Relaxed surfaces of RhNiSb2Mg2 (P-4m2)

Miller indices refer to the conventional cell with roughly a = 4.3 Å, c = 6.1 Å. A slab's termination, or an adsorbate's site, needn't be the most stable one. Unless it was free, the lattice is the bulk crystal's, which may come from another functional.

A (101) slab (8 Mg, 4 Ni, 4 Rh and 8 Sb atoms), relaxed in r2SCAN with the first 12 atoms held:
24
Lattice="4.324 0 0 0 7.4997 0 0 0 26.7506" pbc="T T F"
Mg 2.162 1.252 10.703
Mg 0 5.022 10.717
Rh 0 2.514 11.593
Ni 2.162 6.263 11.593
Sb 0 7.461 12.439
Sb 2.162 3.819 12.515
Mg 2.162 6.258 14.236
Mg 0 2.529 14.25
Rh 0 0.021 15.126
Ni 2.162 3.77 15.126
Sb 2.162 1.326 16.048
Sb 0 4.968 15.972
Mg 0 0.013 7.257
Mg 2.162 3.736 7.282
Rh 0 5.011 8.142
Ni 2.162 1.248 8.169
Sb 0 2.449 8.831
Sb 2.162 6.309 8.891
Mg 2.162 3.771 17.748
Mg 0 0.042 17.755
Ni 2.162 1.292 18.674
Rh 0 5.025 18.682
Sb 0 2.471 19.401
Sb 2.162 6.341 19.424

A (100) slab (8 Mg, 4 Ni, 4 Rh and 8 Sb atoms), relaxed in r2SCAN with the first 12 atoms held:
24
Lattice="4.324 0 0 0 6.1277 0 0 0 29.4741" pbc="T T F"
Rh 0 0 11.494
Sb 2.162 1.598 11.494
Mg 2.162 4.583 11.494
Mg 0 1.544 13.656
Ni 2.162 3.064 13.656
Sb 0 4.53 13.656
Rh 0 0 15.818
Sb 2.162 1.598 15.818
Mg 2.162 4.583 15.818
Mg 0 1.544 17.98
Ni 2.162 3.064 17.98
Sb 0 4.53 17.98
Sb 2.162 1.547 7.195
Mg 2.162 4.607 7.19
Rh 0 0.11 7.267
Ni 2.162 3.068 9.291
Sb 0 4.579 9.296
Mg 0 1.571 9.365
Sb 2.162 1.604 20.133
Mg 2.162 4.632 20.064
Rh 0 6.122 20.203
Ni 2.162 3.198 22.109
Mg 0 1.589 22.265
Sb 0 4.48 22.319

A (112) slab (10 Mg, 5 Ni, 5 Rh and 10 Sb atoms), relaxed in r2SCAN:
30
Lattice="6.1151 0 0 0 8.6569 0 0 0 23.0901" pbc="T T F"
Sb 4.673 2.097 7.187
Mg 1.521 2.182 7.224
Mg 1.551 6.48 7.223
Sb 4.625 6.565 7.23
Rh 6.021 4.345 7.327
Ni 6.025 8.645 7.407
Rh 3.088 2.187 9.335
Sb 1.542 8.624 9.327
Sb 1.509 4.382 9.396
Mg 4.577 4.369 9.411
Ni 3.066 6.494 9.355
Mg 4.558 8.639 9.439
Rh 0.041 0.018 11.545
Mg 1.556 2.206 11.544
Ni 6.112 4.346 11.545
Mg 1.556 6.487 11.546
Sb 4.588 6.47 11.513
Sb 4.588 2.222 11.577
Mg 4.558 0.053 13.651
Ni 3.066 2.198 13.735
Sb 1.509 4.311 13.694
Mg 4.577 4.324 13.679
Sb 1.542 0.068 13.764
Rh 3.088 6.506 13.755
Ni 6.025 0.048 15.684
Rh 6.021 4.348 15.763
Sb 4.625 2.127 15.86
Mg 1.551 2.213 15.868
Mg 1.521 6.511 15.866
Sb 4.673 6.595 15.903

A (201) slab (12 Mg, 6 Ni, 6 Rh and 12 Sb atoms), relaxed in r2SCAN with the first 14 atoms held:
36
Lattice="4.324 0 0 0 12.9958 0 0 0 26.5908" pbc="T T F"
Mg 0 12.294 11.248
Sb 2.162 5.847 11.265
Ni 2.162 0.731 11.753
Sb 0 2.114 12.241
Mg 2.162 8.662 12.259
Rh 0 10.118 12.773
Mg 0 5.077 13.286
Sb 2.162 11.625 13.304
Ni 2.162 6.51 13.792
Mg 2.162 1.445 14.298
Sb 0 7.892 14.28
Rh 0 2.901 14.811
Sb 2.162 4.408 15.343
Mg 0 10.855 15.325
Mg 0 0.855 7.321
Ni 2.162 2.312 7.863
Sb 0 3.604 8.118
Mg 2.162 10.18 8.324
Rh 0 11.625 8.771
Sb 2.162 0.097 9.156
Mg 0 6.5 9.211
Ni 2.162 7.968 9.85
Sb 0 9.302 10.09
Mg 2.162 2.906 10.285
Rh 0 4.351 10.715
Ni 2.162 12.278 15.852
Mg 2.162 7.215 16.328
Sb 0 0.701 16.371
Rh 0 8.68 16.876
Mg 0 3.661 17.33
Sb 2.162 10.135 17.27
Ni 2.162 5.084 17.881
Sb 0 6.432 18.253
Mg 2.162 0.017 18.357
Rh 0 1.589 18.836
Sb 2.162 2.931 19.305
